Relaxed structures: P4/nmm HfSiS(001) on Cmcm BaCu4S3(021)

8 cells of HfSiS(001) on 2 of BaCu4S3(021), with [120] along [100]; the film is strained by +0.9% and −2.7% in the plane and +1.0% along its normal. The learned potential PET-MAD placed the film on the substrate, for up to three pairs of terminations. DFT then relaxed up to 6 Å on each side of the interface, with the rest of the substrate held and the rest of the film rigid, and the same atoms of each slab alone.

The interface (16 Ba, 64 Cu, 32 Hf, 80 S and 32 Si atoms), relaxed in r2SCAN+rVV10:
224
Lattice="-7.8541 0 0 1.9635 -12.3515 0 0 0 51.2" pbc="T T F"
S -3.92 -9.169 6.585
S 0.007 -9.169 6.585
S -3.932 -2.307 6.661
S -0.005 -2.307 6.661
Cu -3.934 -4.703 7.011
Cu -0.007 -4.703 7.011
Cu -5.898 -3.233 7.072
Cu -1.971 -3.233 7.072
Ba -3.929 -12.285 7.469
Ba -0.002 -12.285 7.469
Cu -5.884 -9.18 7.574
Cu -1.957 -9.18 7.574
Cu -3.928 -7.162 7.582
Cu -0.001 -7.162 7.582
S -5.897 -5.596 7.76
S -1.97 -5.596 7.76
Cu -3.92 -9.165 9.157
Cu 0.007 -9.165 9.157
S -5.895 -10.813 9.472
S -1.968 -10.813 9.472
Cu -5.89 -7.221 9.471
Cu -1.963 -7.221 9.471
S -5.895 -1.735 10.072
S -1.968 -1.735 10.072
Ba -3.931 -4.155 10.187
Ba -0.004 -4.155 10.187
Cu -3.934 -0.614 10.36
Cu -0.006 -0.614 10.36
S -3.928 -7.443 10.596
S 0 -7.443 10.596
Cu -3.937 -11.136 10.789
Cu -0.01 -11.136 10.789
Cu -5.891 -1.071 12.246
Cu -1.964 -1.071 12.246
S -5.891 -4.951 12.39
S -1.963 -4.951 12.39
Cu -5.891 -11.78 12.739
Cu -1.963 -11.78 12.739
S -3.927 -10.707 12.983
S 0 -10.707 12.983
Ba -5.891 -8.22 13.021
Ba -1.963 -8.22 13.021
Cu -3.927 -5.078 13.483
Cu 0 -5.078 13.483
Cu -5.891 -3.099 13.68
Cu -1.963 -3.099 13.68
S -3.927 -1.594 13.657
S 0 -1.594 13.657
S -3.927 -6.664 15.22
S 0 -6.664 15.22
Cu -5.891 -5.159 15.196
Cu -1.963 -5.159 15.196
Cu -3.927 -3.18 15.394
Cu 0 -3.18 15.394
S -5.891 -9.902 15.894
S -1.963 -9.902 15.894
Ba -5.891 -0.038 15.856
Ba -1.963 -0.038 15.856
Cu -3.927 -8.829 16.138
Cu 0 -8.829 16.138
S -5.891 -3.307 16.487
S -1.963 -3.307 16.487
Cu -5.891 -7.186 16.631
Cu -1.963 -7.186 16.631
Cu -5.891 -9.301 18.07
Cu -1.964 -9.301 18.07
S -3.927 -0.829 18.214
S 0 -0.829 18.214
Cu -3.927 -7.658 18.563
Cu 0 -7.658 18.563
S -5.891 -6.585 18.807
S -1.963 -6.585 18.807
Ba -3.927 -4.098 18.846
Ba 0 -4.098 18.846
Cu -5.891 -0.956 19.307
Cu -1.963 -0.956 19.307
Cu -5.891 -11.328 19.505
Cu -1.963 -11.328 19.505
S -3.927 -9.824 19.481
S 0 -9.824 19.481
S -5.891 -2.542 21.044
S -1.963 -2.542 21.044
Cu -3.927 -1.037 21.021
Cu 0 -1.037 21.021
Cu -3.927 -11.41 21.218
Cu 0 -11.41 21.218
Ba -5.891 -8.268 21.68
Ba -1.963 -8.268 21.68
S -3.927 -5.78 21.718
S 0 -5.78 21.718
Cu -5.891 -4.707 21.962
Cu -1.963 -4.707 21.962
S -5.891 -11.537 22.311
S -1.963 -11.537 22.311
Cu -3.927 -3.064 22.455
Cu 0 -3.064 22.455
Cu -3.838 -5.338 23.931
Cu 0.133 -5.121 23.871
S -4.012 -9.044 24.043
S -0.014 -9.056 24.131
Cu -5.826 -3.402 24.273
Cu -1.911 -3.384 24.26
S -3.878 -2.302 24.564
S 0.064 -2.294 24.568
Ba -3.884 -12.219 24.736
Ba 0.04 -12.25 24.826
Cu -2.074 -9.112 25.135
Cu -0.447 -7.151 25.123
S -5.869 -5.548 25.179
S -1.93 -5.475 25.246
Cu -5.984 -9.219 25.335
Cu -4.195 -7.407 25.532
Cu -6.346 -7.06 26.924
S -5.759 -10.737 27.026
Cu -0.386 -8.819 27.015
S -1.751 -10.68 27.083
Cu -2.161 -6.986 27.078
Ba -3.919 -3.955 27.238
Cu -3.442 -9.238 27.273
Ba 0.081 -3.91 27.277
S -1.915 -1.741 27.614
S -5.743 -1.402 27.594
S -4.269 -7.255 27.812
Cu -0.049 -0.574 27.841
Cu -3.889 -11.493 28.231
Cu -3.701 -0.509 28.165
S -0.257 -6.944 28.259
Cu 0.303 -10.727 28.407
S 0.576 -9.427 30.338
S -1.188 -4.638 30.348
S -4.092 -10.869 30.393
S -5.797 -6.17 30.419
S -4.36 -3.188 30.389
S -7.563 -1.609 30.407
S -2.921 -0.038 30.386
S -2.63 -7.81 30.452
Hf -0.296 -7.011 31.266
Hf 1.415 -11.664 31.39
Hf -1.772 -10.085 31.399
Hf -4.958 -8.536 31.364
Hf -3.491 -5.479 31.407
Hf -6.691 -3.914 31.416
Hf -2.032 -2.372 31.377
Hf -5.223 -0.835 31.374
Si -2.514 -11.643 33.518
Si -0.181 -10.869 33.503
Si -5.702 -10.093 33.507
Si -3.372 -9.326 33.5
Si -1.03 -8.545 33.503
Si -6.567 -7.781 33.471
Si -4.232 -7.013 33.526
Si -1.89 -6.241 33.487
Si 0.422 -5.475 33.504
Si -5.092 -4.693 33.513
Si -2.759 -3.922 33.519
Si -0.433 -3.15 33.505
Si -5.95 -2.376 33.524
Si -3.622 -1.606 33.497
Si -1.292 -0.835 33.521
Si -6.808 -0.061 33.502
Hf -4.11 -10.87 35.661
Hf 0.554 -9.326 35.661
Hf -2.637 -7.782 35.661
Hf -5.828 -6.238 35.661
Hf -1.164 -4.694 35.661
Hf -4.355 -3.15 35.661
Hf -7.546 -1.606 35.661
Hf -2.882 -0.062 35.661
S 1.413 -11.642 36.568
S -1.778 -10.098 36.568
S -4.969 -8.554 36.568
S -0.306 -7.01 36.568
S -3.496 -5.466 36.568
S -6.687 -3.922 36.568
S -2.024 -2.378 36.568
S -5.214 -0.834 36.568
S -4.109 -10.87 38.524
S 0.554 -9.326 38.524
S -2.636 -7.782 38.524
S -5.827 -6.238 38.524
S -1.164 -4.694 38.524
S -4.354 -3.15 38.524
S -7.545 -1.606 38.524
S -2.882 -0.062 38.524
Hf 1.413 -11.642 39.431
Hf -1.777 -10.098 39.431
Hf -4.968 -8.554 39.431
Hf -0.305 -7.01 39.431
Hf -3.495 -5.466 39.431
Hf -6.686 -3.922 39.431
Hf -2.023 -2.378 39.431
Hf -5.213 -0.834 39.431
Si -2.514 -11.64 41.573
Si -0.183 -10.868 41.558
Si -5.704 -10.096 41.573
Si -3.373 -9.324 41.558
Si -1.041 -8.552 41.573
Si -6.564 -7.78 41.558
Si -4.232 -7.008 41.573
Si -1.901 -6.236 41.558
Si 0.431 -5.465 41.573
Si -5.091 -4.692 41.558
Si -2.759 -3.921 41.573
Si -0.428 -3.148 41.558
Si -5.95 -2.377 41.573
Si -3.619 -1.605 41.558
Si -1.287 -0.833 41.573
Si -6.81 -0.061 41.558
Hf -4.109 -10.868 43.691
Hf 0.555 -9.324 43.691
Hf -2.636 -7.78 43.691
Hf -5.827 -6.236 43.691
Hf -1.163 -4.692 43.691
Hf -4.354 -3.148 43.691
Hf -7.545 -1.605 43.691
Hf -2.881 -0.061 43.691
S 1.413 -11.641 44.684
S -1.778 -10.097 44.684
S -4.968 -8.553 44.684
S -0.305 -7.009 44.684
S -3.496 -5.465 44.684
S -6.686 -3.921 44.684
S -2.023 -2.377 44.684
S -5.214 -0.833 44.684

The slab of Cmcm BaCu4S3(021) alone (16 Ba, 64 Cu and 48 S atoms), relaxed in r2SCAN+rVV10:
128
Lattice="-7.8541 0 0 1.9635 -12.3515 0 0 0 34.56" pbc="T T F"
S -3.92 -9.169 6.528
S 0.007 -9.169 6.528
S -3.932 -2.307 6.604
S -0.005 -2.307 6.604
Cu -3.934 -4.703 6.954
Cu -0.007 -4.703 6.954
Cu -5.898 -3.233 7.016
Cu -1.971 -3.233 7.016
Ba -3.929 -12.285 7.412
Ba -0.002 -12.285 7.412
Cu -5.884 -9.18 7.517
Cu -1.957 -9.18 7.517
Cu -3.928 -7.162 7.526
Cu -0.001 -7.162 7.526
S -5.897 -5.596 7.703
S -1.97 -5.596 7.703
Cu -3.92 -9.165 9.1
Cu 0.007 -9.165 9.1
S -5.895 -10.813 9.415
S -1.968 -10.813 9.415
Cu -5.89 -7.221 9.414
Cu -1.963 -7.221 9.414
S -5.895 -1.735 10.015
S -1.968 -1.735 10.015
Ba -3.931 -4.155 10.13
Ba -0.004 -4.155 10.13
Cu -3.934 -0.614 10.303
Cu -0.006 -0.614 10.303
S -3.928 -7.443 10.539
S 0 -7.443 10.539
Cu -3.937 -11.136 10.732
Cu -0.01 -11.136 10.732
Cu -5.891 -1.071 12.189
Cu -1.964 -1.071 12.189
S -5.891 -4.951 12.333
S -1.963 -4.951 12.333
Cu -5.891 -11.78 12.682
Cu -1.963 -11.78 12.682
S -3.927 -10.707 12.926
S 0 -10.707 12.926
Ba -5.891 -8.22 12.964
Ba -1.963 -8.22 12.964
Cu -3.927 -5.078 13.426
Cu 0 -5.078 13.426
Cu -5.891 -3.099 13.624
Cu -1.963 -3.099 13.624
S -3.927 -1.594 13.6
S 0 -1.594 13.6
Cu -5.891 -5.159 15.14
Cu -1.963 -5.159 15.14
S -3.927 -6.664 15.163
S 0 -6.664 15.163
Cu -3.927 -3.18 15.337
Cu 0 -3.18 15.337
S -5.891 -9.902 15.837
S -1.963 -9.902 15.837
Ba -5.891 -0.038 15.799
Ba -1.963 -0.038 15.799
Cu -3.927 -8.829 16.081
Cu 0 -8.829 16.081
S -5.891 -3.307 16.43
S -1.963 -3.307 16.43
Cu -5.891 -7.186 16.574
Cu -1.963 -7.186 16.574
Cu -5.891 -9.301 18.013
Cu -1.964 -9.301 18.013
S -3.927 -0.829 18.157
S 0 -0.829 18.157
Cu -3.927 -7.658 18.506
Cu 0 -7.658 18.506
S -5.891 -6.585 18.75
S -1.963 -6.585 18.75
Ba -3.927 -4.098 18.789
Ba 0 -4.098 18.789
Cu -5.891 -0.956 19.251
Cu -1.963 -0.956 19.251
Cu -5.891 -11.328 19.448
Cu -1.963 -11.328 19.448
S -3.927 -9.824 19.424
S 0 -9.824 19.424
S -5.891 -2.542 20.987
S -1.963 -2.542 20.987
Cu -3.927 -1.037 20.964
Cu 0 -1.037 20.964
Cu -3.927 -11.41 21.161
Cu 0 -11.41 21.161
Ba -5.891 -8.268 21.623
Ba -1.963 -8.268 21.623
S -3.927 -5.78 21.662
S 0 -5.78 21.662
Cu -5.891 -4.707 21.906
Cu -1.963 -4.707 21.906
S -5.891 -11.537 22.254
S -1.963 -11.537 22.254
Cu -3.927 -3.064 22.398
Cu 0 -3.064 22.398
Cu -3.94 -5.434 23.891
Cu -0.024 -5.445 23.893
S -3.935 -9.023 24.031
S 0.003 -9.03 24.029
Cu -5.895 -3.542 24.249
Cu -1.968 -3.463 24.261
Ba -3.931 -12.322 24.512
Ba -0.003 -12.331 24.515
S -3.947 -2.369 24.551
S 0.011 -2.37 24.555
Cu -5.892 -9.434 25.049
Cu -1.965 -9.077 25.09
S -1.979 -5.596 25.135
S -5.905 -5.659 25.157
Cu -4.278 -7.47 25.642
Cu 0.321 -7.488 25.65
S -1.978 -10.986 26.878
S -5.903 -10.832 26.93
Cu -1.978 -7.116 26.888
Ba -3.952 -4.159 27.142
Ba 0.001 -4.182 27.137
Cu -3.281 -9.24 27.345
Cu -0.695 -9.242 27.365
Cu -5.897 -8.586 27.477
Cu -4.005 -11.74 27.67
Cu 0.051 -11.74 27.668
Cu -0.012 -0.947 27.811
Cu -3.94 -0.839 27.814
S -4.045 -7.263 27.944
S 0.093 -7.275 27.948
S -5.888 -1.825 27.988
S -1.99 -1.829 27.959

The strained slab of P4/nmm HfSiS(001) alone (32 Hf, 32 S and 32 Si atoms), relaxed in r2SCAN+rVV10:
96
Lattice="-7.8541 0 0 1.9635 -12.3515 0 0 0 28" pbc="T T F"
S -2.712 -11.829 6.816
S -5.902 -10.285 6.816
S -1.239 -8.741 6.816
S -4.43 -7.197 6.816
S 0.233 -5.653 6.816
S -2.957 -4.109 6.816
S -6.148 -2.565 6.816
S -1.485 -1.021 6.816
Hf -0.38 -11.057 7.828
Hf -3.571 -9.513 7.828
Hf 1.093 -7.969 7.828
Hf -2.098 -6.425 7.828
Hf -5.289 -4.881 7.828
Hf -0.625 -3.337 7.828
Hf -3.816 -1.793 7.828
Hf -7.007 -0.249 7.828
Si 1.216 -11.829 9.953
Si -4.307 -11.057 9.969
Si -1.975 -10.285 9.952
Si 0.356 -9.513 9.969
Si -5.166 -8.741 9.952
Si -2.834 -7.969 9.969
Si -0.503 -7.197 9.952
Si -6.025 -6.425 9.969
Si -3.693 -5.653 9.952
Si -1.362 -4.881 9.969
Si -6.884 -4.109 9.952
Si -4.552 -3.337 9.969
Si -2.221 -2.565 9.952
Si 0.111 -1.793 9.969
Si -5.412 -1.021 9.952
Si -3.08 -0.249 9.969
Hf -2.711 -11.829 12.113
Hf -5.902 -10.285 12.113
Hf -1.239 -8.741 12.113
Hf -4.429 -7.197 12.113
Hf 0.234 -5.653 12.113
Hf -2.957 -4.109 12.113
Hf -6.147 -2.565 12.113
Hf -1.484 -1.021 12.113
S -0.38 -11.057 13.02
S -3.571 -9.513 13.02
S 1.093 -7.969 13.02
S -2.098 -6.425 13.02
S -5.289 -4.881 13.02
S -0.625 -3.337 13.02
S -3.816 -1.793 13.02
S -7.007 -0.249 13.02
S -2.711 -11.829 14.976
S -5.901 -10.285 14.976
S -1.238 -8.741 14.976
S -4.429 -7.197 14.976
S 0.235 -5.653 14.976
S -2.956 -4.109 14.976
S -6.147 -2.565 14.976
S -1.484 -1.022 14.976
Hf -0.379 -11.057 15.883
Hf -3.57 -9.513 15.883
Hf 1.094 -7.969 15.883
Hf -2.097 -6.425 15.883
Hf -5.288 -4.881 15.883
Hf -0.624 -3.338 15.883
Hf -3.815 -1.794 15.883
Hf -7.006 -0.25 15.883
Si 1.216 -11.827 18.01
Si -4.306 -11.056 18.025
Si -1.975 -10.284 18.01
Si 0.357 -9.511 18.025
Si -5.166 -8.739 18.01
Si -2.834 -7.968 18.025
Si -0.502 -7.196 18.01
Si -6.024 -6.424 18.025
Si -3.693 -5.652 18.01
Si -1.361 -4.88 18.025
Si -6.884 -4.108 18.01
Si -4.552 -3.336 18.025
Si -2.221 -2.564 18.01
Si 0.112 -1.792 18.025
Si -5.411 -1.02 18.01
Si -3.079 -0.248 18.025
Hf -2.71 -11.828 20.143
Hf -5.901 -10.284 20.143
Hf -1.238 -8.74 20.143
Hf -4.428 -7.196 20.143
Hf 0.235 -5.652 20.143
Hf -2.956 -4.108 20.143
Hf -6.146 -2.564 20.143
Hf -1.483 -1.02 20.143
S -0.379 -11.056 21.136
S -3.57 -9.512 21.136
S 1.093 -7.968 21.136
S -2.098 -6.424 21.136
S -5.288 -4.88 21.136
S -0.625 -3.336 21.136
S -3.816 -1.792 21.136
S -7.006 -0.248 21.136

The interface (16 Ba, 64 Cu, 32 Hf, 80 S and 32 Si atoms), relaxed in r2SCAN+rVV10:
224
Lattice="-7.8541 0 0 1.9635 -12.3515 0 0 0 51.2" pbc="T T F"
S -5.889 -10.34 6.575
S -1.962 -10.34 6.575
Cu -3.926 -9.207 6.737
Cu 0.001 -9.207 6.737
Cu -5.89 -7.749 6.798
Cu -1.963 -7.749 6.798
S -5.886 -1.405 7
S -1.959 -1.405 7
Cu -3.923 -0.236 7.09
Cu 0.004 -0.236 7.09
S -3.925 -6.952 7.336
S 0.002 -6.952 7.336
Ba -3.923 -3.715 7.596
Ba 0.004 -3.715 7.596
Cu -3.923 -11.272 7.978
Cu 0.004 -11.272 7.978
Cu -5.886 -1.092 9.235
Cu -1.959 -1.092 9.235
S -5.886 -4.945 9.553
S -1.959 -4.945 9.553
Cu -5.889 -11.773 9.796
Cu -1.962 -11.773 9.796
S -3.925 -10.665 10.137
S 0.002 -10.665 10.137
Ba -5.889 -8.207 10.071
Ba -1.962 -8.207 10.071
Cu -3.924 -5.116 10.625
Cu 0.003 -5.116 10.625
S -3.926 -1.608 10.642
S 0.001 -1.608 10.642
Cu -5.901 -3.048 10.772
Cu -1.974 -3.048 10.772
S -3.927 -6.664 12.295
S 0 -6.664 12.295
Cu -5.891 -5.159 12.271
Cu -1.963 -5.159 12.271
Cu -3.927 -3.18 12.468
Cu 0 -3.18 12.468
Ba -5.891 -0.038 12.93
Ba -1.963 -0.038 12.93
S -5.891 -9.902 12.969
S -1.963 -9.902 12.969
Cu -3.927 -8.829 13.213
Cu 0 -8.829 13.213
S -5.891 -3.307 13.562
S -1.963 -3.307 13.562
Cu -5.891 -7.186 13.706
Cu -1.963 -7.186 13.706
Cu -5.891 -9.301 15.145
Cu -1.964 -9.301 15.145
S -3.927 -0.829 15.289
S 0 -0.829 15.289
Cu -3.927 -7.658 15.638
Cu 0 -7.658 15.638
S -5.891 -6.585 15.882
S -1.963 -6.585 15.882
Ba -3.927 -4.098 15.92
Ba 0 -4.098 15.92
Cu -5.891 -0.956 16.382
Cu -1.963 -0.956 16.382
Cu -5.891 -11.328 16.579
Cu -1.963 -11.328 16.579
S -3.927 -9.824 16.556
S 0 -9.824 16.556
S -5.891 -2.542 18.119
S -1.963 -2.542 18.119
Cu -3.927 -1.037 18.095
Cu 0 -1.037 18.095
Cu -3.927 -11.41 18.293
Cu 0 -11.41 18.293
Ba -5.891 -8.268 18.755
Ba -1.963 -8.268 18.755
S -3.927 -5.78 18.793
S 0 -5.78 18.793
Cu -5.891 -4.707 19.037
Cu -1.963 -4.707 19.037
S -5.891 -11.537 19.386
S -1.963 -11.537 19.386
Cu -3.927 -3.064 19.53
Cu 0 -3.064 19.53
Cu -3.927 -5.179 20.969
Cu 0 -5.179 20.969
S -3.927 -9.059 21.113
S 0 -9.059 21.113
Cu -5.891 -3.536 21.462
Cu -1.963 -3.536 21.462
Ba -3.927 -12.328 21.744
Ba 0 -12.328 21.744
S -3.927 -2.463 21.706
S 0 -2.463 21.706
Cu -5.891 -9.185 22.206
Cu -1.963 -9.185 22.206
Cu -3.927 -7.206 22.404
Cu 0 -7.206 22.404
S -5.891 -5.702 22.38
S -1.963 -5.702 22.38
S -5.869 -10.826 23.837
Cu -0.037 -9.366 23.935
S -1.968 -10.692 23.989
Cu -3.921 -9.379 23.963
Cu -5.886 -7.324 24.053
Cu -1.957 -7.273 24.066
S -5.88 -1.613 24.528
S -2.019 -1.685 24.554
Ba -3.92 -4.159 24.685
Ba 0.03 -4.227 24.739
Cu -3.914 -0.48 24.707
S 0.028 -7.451 25.14
S -3.941 -7.437 25.131
Cu -4.214 -11.517 25.346
Cu -0.039 -1.046 25.436
Cu 0.596 -11.205 25.513
Cu -5.344 -1.268 26.686
Cu -2.345 -0.849 26.686
S -1.928 -5.248 27.09
Ba -1.968 -8.54 27.162
S -5.76 -5.185 27.202
Ba -5.891 -8.435 27.395
S -3.98 -10.802 27.455
Cu -5.867 -12.044 27.609
S -0.047 -10.926 27.621
S 0.089 -1.948 27.612
Cu -1.832 -3.092 27.749
Cu -2.1 -11.897 28.079
Cu 0.043 -5.144 28.141
Cu -5.904 -3.18 28.233
S -3.8 -1.881 28.228
Cu -3.818 -4.766 28.3
S -4.436 -7.242 30.307
S -2.704 -11.791 30.431
S -5.903 -10.241 30.406
S -1.238 -8.715 30.351
S 0.207 -5.667 30.363
S -2.977 -4.185 30.407
S -1.454 -0.998 30.447
S -6.162 -2.599 30.458
Hf -3.798 -1.787 31.32
Hf -0.372 -11.061 31.393
Hf -3.579 -9.512 31.418
Hf 1.092 -7.974 31.428
Hf -2.105 -6.44 31.416
Hf -5.289 -4.888 31.386
Hf -0.634 -3.334 31.395
Hf -7.013 -0.24 31.399
Si 1.215 -11.829 33.513
Si -4.309 -11.063 33.537
Si -1.974 -10.289 33.513
Si 0.348 -9.517 33.535
Si -5.168 -8.742 33.522
Si -2.838 -7.973 33.536
Si -0.506 -7.196 33.518
Si -6.025 -6.424 33.529
Si -3.699 -5.657 33.511
Si -1.364 -4.879 33.531
Si -6.889 -4.113 33.507
Si -4.549 -3.335 33.516
Si -2.229 -2.565 33.499
Si 0.112 -1.794 33.535
Si -5.405 -1.028 33.498
Si -3.084 -0.256 33.523
Hf -2.714 -11.831 35.675
Hf -5.905 -10.287 35.675
Hf -1.241 -8.743 35.675
Hf -4.432 -7.199 35.675
Hf 0.231 -5.655 35.675
Hf -2.959 -4.112 35.675
Hf -6.15 -2.568 35.675
Hf -1.487 -1.024 35.675
S -0.383 -11.059 36.582
S -3.573 -9.515 36.582
S 1.09 -7.972 36.582
S -2.101 -6.428 36.582
S -5.292 -4.884 36.582
S -0.628 -3.34 36.582
S -3.819 -1.796 36.582
S -7.01 -0.252 36.582
S -2.713 -11.831 38.538
S -5.904 -10.287 38.538
S -1.241 -8.743 38.538
S -4.431 -7.199 38.538
S 0.232 -5.656 38.538
S -2.959 -4.112 38.538
S -6.15 -2.568 38.538
S -1.486 -1.024 38.538
Hf -0.382 -11.06 39.445
Hf -3.572 -9.516 39.445
Hf 1.091 -7.972 39.445
Hf -2.1 -6.428 39.445
Hf -5.29 -4.884 39.445
Hf -0.627 -3.34 39.445
Hf -3.818 -1.796 39.445
Hf -7.009 -0.252 39.445
Si 1.213 -11.83 41.572
Si -4.309 -11.058 41.587
Si -1.978 -10.286 41.572
Si 0.355 -9.514 41.587
Si -5.169 -8.742 41.572
Si -2.836 -7.97 41.587
Si -0.505 -7.198 41.572
Si -6.027 -6.426 41.587
Si -3.696 -5.654 41.572
Si -1.364 -4.882 41.587
Si -6.887 -4.11 41.572
Si -4.554 -3.338 41.587
Si -2.223 -2.566 41.572
Si 0.109 -1.794 41.587
Si -5.414 -1.022 41.572
Si -3.082 -0.25 41.587
Hf -2.713 -11.83 43.705
Hf -5.904 -10.286 43.705
Hf -1.24 -8.742 43.705
Hf -4.431 -7.198 43.705
Hf 0.232 -5.654 43.705
Hf -2.958 -4.11 43.705
Hf -6.149 -2.566 43.705
Hf -1.486 -1.022 43.705
S -0.382 -11.058 44.698
S -3.573 -9.514 44.698
S 1.091 -7.97 44.698
S -2.1 -6.426 44.698
S -5.291 -4.883 44.698
S -0.627 -3.338 44.698
S -3.818 -1.795 44.698
S -7.009 -0.251 44.698

The slab of Cmcm BaCu4S3(021) alone (16 Ba, 64 Cu and 48 S atoms), relaxed in r2SCAN+rVV10:
128
Lattice="-7.8541 0 0 1.9635 -12.3515 0 0 0 35.84" pbc="T T F"
S -5.889 -10.34 6.892
S -1.962 -10.34 6.892
Cu -3.926 -9.207 7.053
Cu 0.001 -9.207 7.053
Cu -5.89 -7.749 7.115
Cu -1.963 -7.749 7.115
S -5.886 -1.405 7.317
S -1.959 -1.405 7.317
Cu -3.923 -0.236 7.407
Cu 0.004 -0.236 7.407
S -3.925 -6.952 7.653
S 0.002 -6.952 7.653
Ba -3.923 -3.715 7.913
Ba 0.004 -3.715 7.913
Cu -3.923 -11.272 8.295
Cu 0.004 -11.272 8.295
Cu -5.886 -1.092 9.552
Cu -1.959 -1.092 9.552
S -5.886 -4.945 9.87
S -1.959 -4.945 9.87
Cu -5.889 -11.773 10.113
Cu -1.962 -11.773 10.113
Ba -5.889 -8.207 10.388
Ba -1.962 -8.207 10.388
S -3.925 -10.665 10.454
S 0.002 -10.665 10.454
Cu -3.924 -5.116 10.942
Cu 0.003 -5.116 10.942
S -3.926 -1.608 10.959
S 0.001 -1.608 10.959
Cu -5.901 -3.048 11.088
Cu -1.974 -3.048 11.088
S -3.927 -6.664 12.611
S 0 -6.664 12.611
Cu -5.891 -5.159 12.588
Cu -1.963 -5.159 12.588
Cu -3.927 -3.18 12.785
Cu 0 -3.18 12.785
Ba -5.891 -0.038 13.247
Ba -1.963 -0.038 13.247
S -5.891 -9.902 13.286
S -1.963 -9.902 13.286
Cu -3.927 -8.829 13.53
Cu 0 -8.829 13.53
S -5.891 -3.307 13.878
S -1.963 -3.307 13.878
Cu -5.891 -7.186 14.022
Cu -1.963 -7.186 14.022
Cu -5.891 -9.301 15.462
Cu -1.964 -9.301 15.462
S -3.927 -0.829 15.606
S 0 -0.829 15.606
Cu -3.927 -7.658 15.954
Cu 0 -7.658 15.954
S -5.891 -6.585 16.198
S -1.963 -6.585 16.198
Ba -3.927 -4.098 16.237
Ba 0 -4.098 16.237
Cu -5.891 -0.956 16.699
Cu -1.963 -0.956 16.699
Cu -5.891 -11.328 16.896
Cu -1.963 -11.328 16.896
S -3.927 -9.824 16.873
S 0 -9.824 16.873
S -5.891 -2.542 18.436
S -1.963 -2.542 18.436
Cu -3.927 -1.037 18.412
Cu 0 -1.037 18.412
Cu -3.927 -11.41 18.61
Cu 0 -11.41 18.61
Ba -5.891 -8.268 19.071
Ba -1.963 -8.268 19.071
S -3.927 -5.78 19.11
S 0 -5.78 19.11
Cu -5.891 -4.707 19.354
Cu -1.963 -4.707 19.354
S -5.891 -11.537 19.703
S -1.963 -11.537 19.703
Cu -3.927 -3.064 19.847
Cu 0 -3.064 19.847
Cu -3.927 -5.179 21.286
Cu 0 -5.179 21.286
S -3.927 -9.059 21.43
S 0 -9.059 21.43
Cu -5.891 -3.536 21.779
Cu -1.963 -3.536 21.779
S -3.927 -2.463 22.023
S 0 -2.463 22.023
Ba -3.927 -12.328 22.061
Ba 0 -12.328 22.061
Cu -5.891 -9.185 22.523
Cu -1.963 -9.185 22.523
Cu -3.927 -7.206 22.72
Cu 0 -7.206 22.72
S -5.891 -5.702 22.697
S -1.963 -5.702 22.697
S -5.893 -10.854 24.253
S -1.951 -10.763 24.268
Cu -5.896 -7.314 24.335
Cu -1.958 -7.294 24.339
Cu -3.94 -9.579 24.367
Cu 0.026 -9.541 24.355
Ba 0.004 -4.233 24.806
Ba -3.925 -4.141 24.91
S -5.992 -1.592 25.063
S -1.851 -1.599 25.066
Cu -3.919 -0.449 25.242
S -3.929 -7.511 25.341
S 0.003 -7.483 25.373
Cu -4.43 -11.726 25.942
Cu 0.501 -11.727 25.943
Cu 0.01 -1.514 26.62
Cu -5.214 -1.528 27.129
Cu -2.624 -1.523 27.134
Ba -5.88 -8.558 27.447
Ba -1.97 -8.593 27.397
S -5.705 -5.265 27.535
S -2.152 -5.277 27.542
Cu -0.002 -5.323 27.84
Cu -1.958 -11.885 28.031
S -3.939 -10.825 27.978
S 0.016 -10.813 27.975
Cu -5.893 -11.926 28.207
Cu -3.927 -3.829 28.175
Cu -6.473 -3.304 28.244
Cu -1.388 -3.313 28.251
S -0.006 -1.757 28.907
S -3.925 -1.721 28.92
